Relaxed surfaces of Y4BS3 (I4/mmm)

Miller indices refer to the conventional cell with roughly a = 5.4 Å, c = 10.9 Å. A slab's termination, or an adsorbate's site, needn't be the most stable one. Unless it was free, the lattice is the bulk crystal's, which may come from another functional.

A (001) slab (3 B, 9 S and 12 Y atoms), relaxed in PBEsol with the first 8 atoms held:
24
Lattice="5.4229 0 0 0 5.4229 0 0 0 29.0466" pbc="T T F"
Y 2.711 2.711 13.091
S 2.711 0 13.234
S 0 2.711 13.234
Y 0 0 13.377
B 0 0 15.955
Y 2.711 0 15.955
Y 0 2.711 15.955
S 2.711 2.711 15.955
S 2.711 0 7.64
S 0 2.711 7.64
Y 0 0 7.968
Y 2.711 2.711 8.049
Y 2.711 0 10.506
Y 0 2.711 10.506
B 2.711 2.711 10.505
S 0 0 10.605
Y 0 0 18.535
S 2.711 0 18.662
S 0 2.711 18.662
Y 2.711 2.711 18.794
Y 2.711 0 21.317
Y 0 2.711 21.317
B 2.711 2.711 21.258
S 0 0 21.481
